Relaxed structures from a DFT study of these cases:
- an O vacancy with 2 N in place of 2 O beside it near the interface of amorphous Al2O3 on amorphous InGa3Zn2O8
- an O vacancy near the interface of amorphous Al2O3 on amorphous InGa3Zn2O8

They can include metastable forms and reference structures, such as a clean host or a free molecule. Learned potentials proposed many of the starting structures, and made any amorphous part.

A periodic cell (Al52Ga30In10N2O155Zn20, charge +2), relaxed in HSE06:
269
Lattice="11 0 0 0 11 0 0 0 25.3497" pbc="T T T"
Ga 8.389 3.905 0.198
O 7.87 9.379 0.221
O 0.292 9.915 0.276
In 2.552 3.888 0.376
Zn 3.627 0.681 0.648
Zn 7.463 0.306 0.662
O 5.65 7.178 0.714
Ga 5.559 5.224 0.928
Ga 9.588 9.104 0.914
Ga 3.447 7.312 0.956
O 3.702 5.453 1.109
O 8.952 5.467 1.134
O 5.803 3.179 1.184
In 10.975 6.193 1.202
O 1.525 7.713 1.171
O 8.996 2.842 1.599
Zn 10.936 2.904 1.617
O 0.362 1.018 1.723
O 2.978 2.3 1.658
O 3.273 10.151 1.752
Zn 1.443 9.665 1.884
O 6.254 0.345 2.196
O 8.962 10.535 2.178
O 0.732 4.495 2.325
O 9.856 7.798 2.298
Ga 6.002 2.092 2.607
Zn 8.297 6.422 2.72
O 3.926 7.804 2.72
O 5.973 5.476 2.778
Ga 10.298 0.406 3.084
O 7.233 7.988 3.118
Zn 8.618 3.685 3.23
Ga 5.601 7.256 3.274
Ga 2.761 2.005 3.43
Ga 3.829 9.915 3.456
In 7.262 9.992 3.459
O 0.335 9.829 3.571
O 4.596 2.534 3.839
O 7.238 2.444 3.936
Zn 4.694 4.581 3.863
O 0.864 6.72 3.914
Ga 10.64 8.087 3.954
Ga 1.191 4.814 4.07
O 2.817 0.364 4.167
Zn 2.733 7.124 4.177
O 9.957 1.745 4.333
O 8.652 5.235 4.28
O 5.386 9.771 4.408
O 1.697 2.944 4.564
O 3.036 5.213 4.666
O 2.897 8.888 4.941
O 5.143 7.173 5.113
Zn 1.534 10.291 5.088
O 8.44 10.641 5.096
Ga 8.229 1.498 5.196
Ga 5.354 2.461 5.554
O 5.791 4.25 5.615
O 9.949 8.024 5.633
O 0.434 4.659 5.814
Zn 10.615 2.882 5.864
Ga 4.536 8.773 5.888
In 7.696 4.973 6.118
O 6.551 1.232 6.19
Zn 4.672 5.863 6.402
O 8.676 2.827 6.497
In 2.336 3.852 6.495
Zn 10.621 6.298 6.542
O 3.903 2.393 6.716
O 0.506 10.278 6.693
In 8.958 9.496 6.763
O 4.375 10.357 6.944
O 6.958 9.188 7.306
Ga 6.126 10.808 7.287
O 9.055 5.678 7.431
O 0.832 2.451 7.536
O 1.18 7.008 7.476
Zn 1.482 0.626 7.596
O 4.07 7.907 7.649
O 3.523 5.036 7.745
O 6.197 5.923 7.662
Ga 0.699 8.704 7.751
Ga 4.252 1.876 8.431
In 7.892 2.259 8.413
O 9.969 8.743 8.449
O 8.656 0.309 8.5
Ga 3.639 9.596 8.527
O 5.928 1.067 8.707
Zn 2.685 6.599 8.695
In 6.027 7.721 8.746
O 2.973 0.659 8.844
Ga 5.283 4.767 8.939
O 1.866 9.414 8.935
O 6.979 3.944 9.157
Zn 8.487 5.274 9.19
Ga 0.27 2.715 9.316
O 4.336 3.237 9.637
O 9.518 3.217 9.582
O 5.132 9.419 9.61
O 7.674 7.257 9.922
O 1.507 3.953 9.953
O 4.776 6.228 9.998
Ga 9.366 7.946 9.967
O 0.026 0.979 10.135
Ga 9.339 0.097 10.19
Zn 1.721 10.974 10.303
Zn 5.61 0.037 10.354
O 9.822 6.245 10.575
O 1.945 6.848 10.611
Ga 3.021 3.346 10.92
O 9.681 9.493 11.084
O 7.94 1.075 11.239
In 0.575 5.407 11.24
O 2.781 9.807 11.356
O 2.339 1.743 11.538
In 9.119 2.809 11.654
Ga 4.54 6.291 11.826
Zn 7.916 6.32 11.838
O 5.074 0.835 11.931
Ga 2.164 8.208 11.851
O 10.976 3.506 12.143
O 3.84 4.506 12.15
O 8.007 4.394 12.355
O 6.146 7.014 12.401
Zn 3.39 0.195 12.551
Ga 6.664 1.098 12.743
Ga 0.888 1.603 12.753
O 3.53 7.451 12.885
Ga 9.937 9.076 12.931
O 8.522 7.904 13.03
O 0.633 8.242 13.011
O 10.037 1.263 13.094
O 0.506 5.619 13.341
O 1.697 0.061 13.529
Ga 6.806 8.384 13.516
Zn 4.623 3.727 13.722
O 6.808 10.38 13.7
N 6.464 2.653 13.953
Al 0.183 4.02 13.968
O 1.383 2.733 14.066
Al 7.855 4.05 14.071
Al 0.703 7.016 14.331
O 9.919 9.963 14.537
O 9.523 3.73 14.651
Al 3.796 7.513 14.705
O 7.542 5.621 14.838
Ga 9.818 0.797 14.886
O 4.381 5.737 14.889
O 5.904 7.782 15.046
O 3.447 9.334 14.983
N 5.854 1.796 15.078
Al 2.067 10.502 15.131
O 2.195 6.785 15.173
Al 6.615 0.142 15.34
O 3.439 3.478 15.461
O 10.398 7.25 15.46
Al 5.941 5.958 15.687
Al 1.669 2.533 15.827
O 0.899 4.309 15.802
Al 2.697 5.142 15.756
O 8.269 0.461 15.933
Al 8.753 6.587 15.891
O 2.482 0.964 16.021
O 10.768 1.867 16.123
O 8.399 8.363 16.098
Al 10.134 8.968 16.082
O 0.841 9.659 16.095
Al 4.918 2.838 16.274
O 5.851 9.959 16.385
Al 9.945 3.552 16.464
O 5.911 4.308 16.556
Al 4.204 9.403 16.607
Al 6.75 8.413 16.723
O 9.12 5.175 16.924
O 4.213 7.677 16.918
O 8.235 2.897 17.026
O 6.942 6.549 17.114
Al 7.466 4.441 17.396
Al 8.13 1.245 17.546
O 2.743 5.337 17.515
O 3.11 10.209 17.619
O 4.481 2.005 17.703
O 1.775 2.627 17.739
Al 1.379 9.649 17.806
Al 2.885 1.046 17.914
Al 3.06 6.996 18.095
O 10.377 9.145 18.096
O 10.525 3.513 18.213
O 1.599 7.971 18.219
O 6.693 0.638 18.334
Al 1.391 4.379 18.33
O 1.123 0.254 18.544
O 9.552 0.832 18.493
Al 0.13 1.822 18.452
O 6.996 8.651 18.453
O 0.304 5.766 18.567
Al 9.645 5.114 18.949
Al 7.428 6.939 18.921
Al 10.951 7.467 18.94
O 9.178 6.927 19.009
O 7.67 4.869 19.079
Al 5.304 1.592 19.242
Al 9.625 10.266 19.346
Al 6.535 10.126 19.452
O 3.579 0.949 19.67
O 3.653 6.814 19.726
O 4.885 9.404 19.665
O 2.063 4.288 20.045
O 6.136 2.975 20.114
O 6.143 6.516 20.069
O 0.661 1.936 20.189
O 8.142 10.111 20.239
Al 1.146 0.2 20.456
Al 6.304 4.768 20.515
O 5.92 0.529 20.639
Al 5.068 7.88 20.631
O 2.235 9.762 20.553
O 9.93 4.76 20.664
O 0.334 7.528 20.663
Al 3.901 10.476 20.675
Al 3.108 5.542 20.799
O 10.618 10.35 20.753
Al 1.462 3.07 21.212
O 4.532 4.648 21.375
Al 6.738 1.899 21.476
Al 0.198 5.86 21.529
Al 1.863 8.183 21.523
O 6.403 8.656 21.595
O 1.956 6.287 21.898
O 3.731 8.232 21.859
Al 7.773 9.613 21.904
O 8.406 2.384 21.974
O 7.333 4.921 22.022
Al 9.021 4.262 22.139
O 1.162 0.443 22.245
O 2.833 2.485 22.226
O 0.557 4.013 22.365
O 4.056 10.96 22.461
Al 4.275 3.426 22.638
Al 10.782 10.211 22.572
O 9.258 9.08 22.708
O 5.763 2.491 22.833
O 9.93 6.058 22.761
O 7.266 0.114 22.877
Al 2.627 0.863 23.024
O 0.961 8.861 23.026
Al 6.694 5.787 23.438
O 5.13 6.43 23.416
Al 8.582 1.385 23.459
Al 9.369 7.495 23.531
Al 4.319 7.937 23.47
Al 5.521 10.818 23.492
O 10.091 0.504 23.85
O 9.371 3.798 23.931
Al 0.135 3.99 24.041
O 7.7 7.131 24.022
O 5.486 9.162 24.134
O 4.143 3.491 24.399
O 2.985 8.028 24.624
O 2.194 0.57 24.671
Al 5.803 2.611 24.745
O 6.718 4.587 24.812
Al 1.152 8.408 24.768
O 5.235 0.866 24.89
O 7.628 1.94 24.858
O 0.607 2.615 25.048
O 1.006 5.168 24.996
O 10.37 7.725 24.977
Al 6.673 8.194 25.043
Al 0.484 0.768 25.2

A periodic cell (Al52Ga30In10N2O155Zn20, charge +1, net moment 1 μB), relaxed in HSE06:
269
Lattice="11 0 0 0 11 0 0 0 25.3497" pbc="T T T"
Ga 8.372 3.943 0.226
O 7.869 9.377 0.213
O 0.275 9.907 0.279
In 2.527 3.897 0.421
Zn 7.538 0.324 0.704
Zn 3.604 0.673 0.673
O 5.597 7.191 0.661
Ga 9.58 9.092 0.925
Ga 5.539 5.243 0.95
Ga 3.441 7.332 0.98
O 3.683 5.466 1.123
O 8.952 5.495 1.146
O 5.794 3.197 1.198
In 10.981 6.196 1.242
O 1.514 7.722 1.179
O 8.981 2.862 1.601
O 0.339 0.994 1.749
O 2.969 2.29 1.667
Zn 10.922 2.878 1.658
O 3.273 10.112 1.738
Zn 1.426 9.697 1.897
O 8.967 10.55 2.136
O 6.266 0.358 2.189
O 0.753 4.473 2.322
O 9.861 7.805 2.319
Ga 6.03 2.103 2.614
O 3.931 7.802 2.746
O 5.978 5.518 2.783
Zn 8.293 6.406 2.767
Ga 10.271 0.387 3.138
O 7.237 7.996 3.078
Zn 8.671 3.669 3.281
Ga 5.608 7.288 3.342
Ga 2.806 2 3.447
Ga 3.834 9.864 3.448
In 7.265 10 3.452
O 0.35 9.837 3.596
O 4.625 2.545 3.841
O 7.263 2.458 3.934
Zn 4.747 4.586 3.898
O 0.895 6.712 3.873
Ga 10.678 8.082 3.962
O 2.857 0.341 4.142
Ga 1.23 4.8 4.069
Zn 2.755 7.114 4.232
O 9.969 1.826 4.296
O 8.663 5.234 4.317
O 5.401 9.695 4.372
O 1.735 2.937 4.564
O 3.064 5.205 4.65
O 8.585 10.658 4.942
O 2.921 8.878 4.983
Zn 1.586 10.314 5.117
Ga 8.258 1.501 5.204
O 5.142 7.162 5.158
Ga 5.418 2.44 5.551
O 5.843 4.241 5.631
O 9.996 8.005 5.639
O 0.466 4.669 5.798
Zn 10.629 2.898 5.877
Ga 4.564 8.777 5.937
O 6.571 1.116 6.049
In 7.746 4.94 6.197
Zn 4.723 5.836 6.442
O 8.683 2.828 6.517
In 2.383 3.824 6.496
Zn 10.67 6.292 6.566
O 3.982 2.392 6.718
In 9.06 9.55 6.69
O 0.553 10.254 6.697
O 4.468 10.369 6.947
O 7.044 9.141 7.215
Ga 6.236 10.774 7.285
O 0.893 2.461 7.457
O 9.112 5.692 7.479
O 1.216 7.008 7.512
Zn 1.436 0.589 7.74
O 3.532 5.038 7.734
O 6.237 5.945 7.695
O 4.152 7.954 7.737
Ga 0.785 8.712 7.783
O 8.847 0.243 8.04
Ga 4.376 1.84 8.416
In 7.998 2.156 8.511
O 10.047 8.867 8.519
O 6.069 1.091 8.639
Ga 3.79 9.695 8.608
Zn 2.764 6.62 8.72
O 3.08 0.657 8.849
In 6.104 7.773 8.752
O 1.994 9.414 8.922
Ga 5.393 4.764 8.966
O 7.07 3.922 9.1
Ga 0.31 2.692 9.228
Zn 8.721 5.043 9.228
O 4.426 3.223 9.613
O 9.603 3.17 9.611
O 5.373 9.594 9.596
O 0.219 0.824 9.679
Ga 9.575 10.86 9.737
O 1.515 3.916 9.906
Ga 9.413 7.892 9.945
O 4.728 6.169 10.014
O 7.676 7.375 10.015
Zn 1.854 10.957 10.326
Zn 6.28 0.114 10.44
O 9.887 6.188 10.442
O 8.192 0.919 10.522
O 1.919 6.819 10.639
Ga 3.041 3.322 10.798
O 9.757 9.445 11.02
In 0.563 5.328 11.23
O 2.828 9.722 11.365
O 2.433 1.716 11.494
In 9.054 2.487 11.748
Zn 7.82 6.272 11.719
Ga 4.394 6.177 11.832
Ga 2.071 8.184 11.876
O 5.374 0.687 12.015
O 10.927 3.487 12.187
O 3.645 4.438 12.164
O 8.07 4.419 12.181
Zn 3.63 0.096 12.443
O 6.026 6.831 12.403
Ga 1.062 1.563 12.782
O 10.331 0.993 12.861
O 3.435 7.397 12.901
Ga 9.803 9.131 12.882
O 8.437 7.853 12.981
O 0.547 8.338 13.066
O 0.63 5.689 13.335
Ga 6.669 8.198 13.445
O 1.999 0.117 13.528
Ga 6.367 1.081 13.496
N 7.952 2.101 13.702
Zn 3.649 3.299 13.745
O 6.746 10.087 13.85
Al 8.072 4.024 13.877
Al 0.251 4.088 13.917
O 1.586 2.848 14.007
Al 0.608 7.09 14.362
N 5.08 2.09 14.532
O 9.567 10.023 14.509
Ga 9.436 1.073 14.604
O 9.643 4.05 14.637
Al 3.71 7.498 14.674
O 7.468 5.512 14.757
O 4.162 5.742 15.024
O 5.73 7.626 15.017
O 3.42 9.302 15.06
Al 2.075 10.533 15.141
O 2.07 6.922 15.297
O 10.216 7.351 15.438
Al 5.845 5.791 15.533
Al 7.37 10.015 15.492
O 3.187 3.554 15.757
O 0.836 4.369 15.838
Al 8.594 6.589 15.84
O 10.663 1.992 15.857
Al 1.544 2.585 15.877
Al 2.558 5.249 15.874
Al 10.038 9.079 16.04
O 0.746 9.723 16.021
O 8.272 0.358 16.089
O 2.382 1.02 16.05
O 8.105 8.441 16.064
Al 4.735 2.864 16.227
Al 9.926 3.635 16.41
O 5.865 4.197 16.469
O 5.886 9.823 16.463
Al 4.193 9.491 16.639
O 9.054 5.222 16.924
Al 6.282 8.118 16.931
O 8.186 2.899 16.984
O 6.862 6.406 17.058
O 4.362 7.801 17.186
Al 7.405 4.446 17.349
Al 8.062 1.26 17.578
O 2.683 5.443 17.623
O 3.018 10.256 17.587
O 4.47 1.952 17.66
Al 1.279 9.698 17.75
O 1.668 2.639 17.809
Al 2.819 1.079 17.925
O 10.29 9.179 18.045
O 10.447 3.533 18.204
Al 3.044 7.092 18.187
O 1.551 8.039 18.222
O 6.659 0.606 18.401
Al 1.353 4.42 18.38
O 9.506 0.905 18.543
O 6.9 8.495 18.548
O 1.04 0.268 18.574
Al 0.062 1.875 18.564
O 0.249 5.788 18.561
Al 9.601 5.112 18.937
Al 10.907 7.484 18.944
Al 7.402 6.841 19.025
O 7.611 4.865 19.065
O 9.142 6.926 19.055
Al 5.278 1.555 19.231
Al 9.6 10.314 19.341
Al 6.486 10.045 19.497
O 3.529 0.975 19.665
O 4.799 9.398 19.658
O 3.586 6.842 19.816
O 6.106 2.93 20.132
O 2 4.307 20.096
O 6.065 6.454 20.126
O 8.12 10.124 20.222
O 0.615 1.941 20.262
Al 1.116 0.192 20.485
Al 6.236 4.712 20.559
Al 5.018 7.877 20.647
O 2.222 9.786 20.593
O 5.824 0.486 20.671
O 9.899 4.757 20.66
O 0.33 7.53 20.659
Al 3.892 10.514 20.696
O 10.585 10.341 20.761
Al 3.064 5.543 20.863
Al 1.421 3.079 21.266
O 4.473 4.6 21.392
Al 6.699 1.843 21.503
Al 0.16 5.87 21.54
Al 1.85 8.197 21.547
O 6.396 8.694 21.502
O 3.709 8.256 21.895
Al 7.758 9.634 21.894
O 8.374 2.379 21.977
O 7.301 4.898 22.034
O 1.913 6.294 21.953
Al 8.997 4.257 22.146
O 1.116 0.438 22.275
O 2.781 2.481 22.271
O 0.498 4.021 22.395
O 4.014 10.974 22.493
Al 10.748 10.21 22.594
Al 4.238 3.401 22.675
O 9.876 6.07 22.75
O 9.224 9.086 22.715
O 7.231 0.141 22.851
O 5.731 2.477 22.851
O 0.928 8.86 23.039
Al 2.579 0.852 23.059
Al 6.67 5.786 23.444
O 5.109 6.429 23.351
Al 8.562 1.408 23.475
Al 9.341 7.502 23.547
Al 4.3 7.933 23.494
Al 5.488 10.84 23.511
O 10.051 0.502 23.87
O 9.337 3.796 23.944
O 7.668 7.141 24.015
Al 0.101 3.981 24.078
O 5.491 9.167 24.102
O 4.12 3.496 24.428
O 2.969 8.034 24.637
O 2.159 0.56 24.703
Al 5.778 2.607 24.776
O 6.701 4.609 24.829
Al 1.135 8.406 24.785
O 5.192 0.875 24.904
O 7.598 1.934 24.871
O 0.98 5.164 25.014
O 10.354 7.717 24.983
Al 6.661 8.211 25.047
O 0.573 2.603 25.07
Al 0.451 0.761 25.232

A periodic cell (Al52Ga30In10N2O155Zn20), relaxed in HSE06:
269
Lattice="11 0 0 0 11 0 0 0 25.3497" pbc="T T T"
Ga 8.361 3.94 0.221
O 7.859 9.365 0.222
O 0.27 9.902 0.276
In 2.524 3.898 0.407
Zn 7.533 0.308 0.7
Zn 3.587 0.678 0.674
O 5.599 7.194 0.697
Ga 5.535 5.243 0.942
Ga 9.577 9.085 0.919
Ga 3.441 7.336 0.976
O 3.679 5.467 1.119
O 5.79 3.19 1.19
O 8.948 5.487 1.15
In 10.977 6.194 1.241
O 1.51 7.719 1.175
O 8.973 2.856 1.593
O 0.337 0.988 1.741
O 2.964 2.3 1.667
Zn 10.92 2.872 1.658
O 3.28 10.11 1.734
Zn 1.432 9.698 1.884
O 8.975 10.543 2.134
O 6.277 0.356 2.197
O 0.737 4.472 2.331
O 9.869 7.804 2.32
Ga 6.048 2.105 2.606
O 3.931 7.808 2.748
O 5.987 5.516 2.777
Zn 8.3 6.413 2.768
Ga 10.28 0.38 3.138
O 7.246 7.998 3.092
Zn 8.684 3.684 3.267
Ga 5.613 7.29 3.327
Ga 3.852 9.863 3.441
Ga 2.827 2.016 3.451
In 7.285 10.003 3.463
O 0.375 9.842 3.593
O 4.65 2.555 3.836
O 7.282 2.464 3.927
Zn 4.771 4.591 3.905
O 0.928 6.722 3.865
Ga 10.706 8.085 3.953
O 2.89 0.352 4.129
Ga 1.245 4.81 4.065
O 10.001 1.838 4.283
O 8.689 5.242 4.308
Zn 2.783 7.12 4.264
O 5.418 9.702 4.371
O 1.751 2.944 4.568
O 3.083 5.203 4.643
O 8.636 10.669 4.926
O 2.947 8.893 4.995
Zn 1.617 10.338 5.108
Ga 8.298 1.513 5.191
O 5.141 7.171 5.153
Ga 5.473 2.451 5.535
O 5.896 4.254 5.624
O 10.029 8.02 5.626
O 0.501 4.694 5.801
Zn 10.682 2.909 5.871
Ga 4.592 8.796 5.946
O 6.612 1.11 6.026
In 7.803 4.957 6.205
O 8.729 2.841 6.498
In 2.426 3.858 6.493
Zn 4.788 5.837 6.451
Zn 10.733 6.334 6.582
O 4.032 2.423 6.699
In 9.124 9.575 6.687
O 0.634 10.29 6.708
O 4.516 10.391 6.955
O 7.107 9.166 7.212
Ga 6.286 10.791 7.298
O 0.957 2.493 7.457
O 9.179 5.702 7.472
O 1.306 7.06 7.478
O 3.569 5.075 7.728
O 6.301 5.966 7.686
Zn 1.494 0.619 7.776
O 4.221 7.992 7.765
Ga 0.88 8.758 7.796
O 8.941 0.272 8.032
Ga 4.448 1.888 8.394
In 8.077 2.185 8.497
O 10.128 8.869 8.464
O 6.138 1.142 8.613
Ga 3.864 9.738 8.638
Zn 2.841 6.66 8.704
In 6.176 7.802 8.763
O 3.16 0.705 8.857
Ga 5.513 4.798 9.005
O 2.066 9.452 8.973
O 7.173 3.955 9.103
Ga 0.401 2.724 9.238
Zn 8.81 5.108 9.256
O 9.688 3.203 9.577
O 4.509 3.264 9.598
O 5.478 9.663 9.584
O 0.32 0.85 9.675
Ga 9.649 10.926 9.747
O 1.623 3.922 9.924
O 7.793 7.345 9.95
Ga 9.517 7.914 9.9
O 4.899 6.222 10.034
O 10.092 6.246 10.339
Zn 2.001 0.032 10.386
Zn 6.315 0.212 10.465
O 8.247 0.979 10.492
O 2.146 6.853 10.643
Ga 3.144 3.299 10.811
O 9.821 9.474 10.962
In 0.711 5.39 11.21
O 3.03 9.796 11.401
O 2.473 1.736 11.536
In 9.13 2.587 11.686
Zn 7.782 6.411 11.726
Ga 4.464 6.305 11.84
O 5.364 0.998 11.938
Ga 2.232 8.258 11.873
O 3.783 4.489 12.107
O 8.087 4.568 12.11
O 10.894 3.646 12.169
O 6.054 7.024 12.419
Zn 3.77 0.13 12.628
O 10.364 1.052 12.764
Ga 1.119 1.481 12.828
Ga 9.879 9.129 12.81
O 0.642 8.315 12.95
O 3.463 7.407 13
O 8.488 7.901 12.963
O 0.941 5.639 13.307
Ga 6.355 1.492 13.379
O 2.029 0.057 13.571
N 8.049 2.264 13.571
Ga 6.743 8.323 13.565
Zn 3.379 3.812 13.786
Al 8.123 4.149 13.797
O 6.582 10.126 13.823
Al 0.261 4.128 13.896
O 1.547 2.849 13.983
Al 0.796 7.085 14.257
O 9.698 10.073 14.376
Ga 9.361 1.026 14.513
O 9.664 4.334 14.642
O 7.438 5.515 14.764
Al 3.76 7.49 14.828
N 5.397 1.422 14.962
O 4.178 5.672 14.989
O 5.778 7.613 15.091
O 3.402 9.288 15.114
O 10.35 7.285 15.208
Al 2.045 10.472 15.208
O 2.111 6.878 15.361
Al 6.404 10.928 15.4
Al 5.837 5.783 15.629
Al 8.822 6.433 15.629
O 10.572 2.05 15.727
O 3.261 3.46 15.666
O 0.887 4.34 15.832
Al 9.951 8.995 15.806
O 8.077 0.367 15.935
Al 1.503 2.556 15.864
Al 2.575 5.207 15.938
O 8.31 8.163 16.043
O 0.659 9.653 16.044
O 2.248 0.977 16.09
Al 4.816 2.667 16.162
Al 9.868 3.632 16.402
O 5.848 4.119 16.44
O 5.766 9.781 16.551
Al 6.645 8.203 16.73
Al 4.101 9.337 16.764
O 8.188 2.909 16.942
O 9.034 5.23 16.941
O 4.112 7.629 17.053
O 6.71 6.365 17.171
Al 7.364 4.448 17.336
Al 8.053 1.243 17.468
O 2.912 10.198 17.613
O 4.368 1.953 17.688
O 2.635 5.333 17.675
O 1.605 2.609 17.803
Al 1.146 9.632 17.79
Al 2.746 1.033 17.93
O 10.408 3.508 18.201
Al 2.93 7.008 18.194
O 10.292 9.14 18.208
O 6.626 0.643 18.328
O 1.473 7.977 18.267
Al 1.273 4.37 18.409
O 9.462 0.864 18.48
O 6.948 8.54 18.456
O 0.983 0.247 18.6
Al 0.015 1.847 18.582
O 0.193 5.758 18.621
Al 7.328 6.838 18.928
Al 9.534 5.09 18.975
Al 10.82 7.47 18.996
O 7.585 4.787 19.071
O 9.067 6.878 19.124
Al 5.213 1.563 19.217
Al 6.469 10.072 19.369
Al 9.552 10.299 19.364
O 4.81 9.364 19.633
O 3.469 0.931 19.682
O 3.547 6.819 19.813
O 6.043 2.919 20.14
O 1.969 4.274 20.114
O 6.044 6.448 20.092
O 8.048 10.112 20.218
O 0.568 1.929 20.279
Al 1.085 0.174 20.491
Al 6.23 4.707 20.523
O 5.798 0.471 20.618
Al 5 7.848 20.636
O 2.181 9.753 20.601
O 9.87 4.704 20.691
O 0.27 7.505 20.711
Al 3.866 10.467 20.68
O 10.52 10.383 20.799
Al 3.034 5.519 20.86
Al 1.402 3.05 21.28
O 4.457 4.607 21.403
Al 6.658 1.819 21.48
Al 1.812 8.166 21.546
Al 0.134 5.835 21.555
O 6.342 8.609 21.593
O 3.683 8.238 21.884
Al 7.7 9.589 21.878
O 8.332 2.358 21.974
O 7.265 4.889 22.031
O 1.891 6.274 21.958
Al 8.948 4.225 22.151
O 1.104 0.423 22.285
O 2.777 2.458 22.273
O 0.508 4.008 22.413
O 4.006 10.943 22.483
Al 10.713 10.2 22.6
Al 4.226 3.392 22.666
O 9.183 9.071 22.713
O 7.193 0.114 22.839
O 5.708 2.45 22.849
O 9.86 6.039 22.779
O 0.9 8.851 23.044
Al 2.576 0.828 23.052
Al 6.647 5.785 23.436
O 5.08 6.417 23.412
Al 8.523 1.374 23.461
Al 9.324 7.489 23.542
Al 4.291 7.936 23.48
Al 5.467 10.822 23.515
O 10.024 0.489 23.876
O 9.316 3.771 23.943
O 7.653 7.126 24.028
Al 0.079 3.978 24.079
O 5.464 9.163 24.136
O 4.113 3.491 24.423
O 2.96 8.036 24.633
O 2.15 0.557 24.701
Al 5.764 2.591 24.768
O 6.695 4.604 24.826
Al 1.125 8.401 24.78
O 5.171 0.865 24.904
O 7.577 1.91 24.865
O 0.966 5.156 25.019
O 10.338 7.713 24.984
O 0.559 2.599 25.07
Al 6.647 8.201 25.051
Al 0.439 0.757 25.223
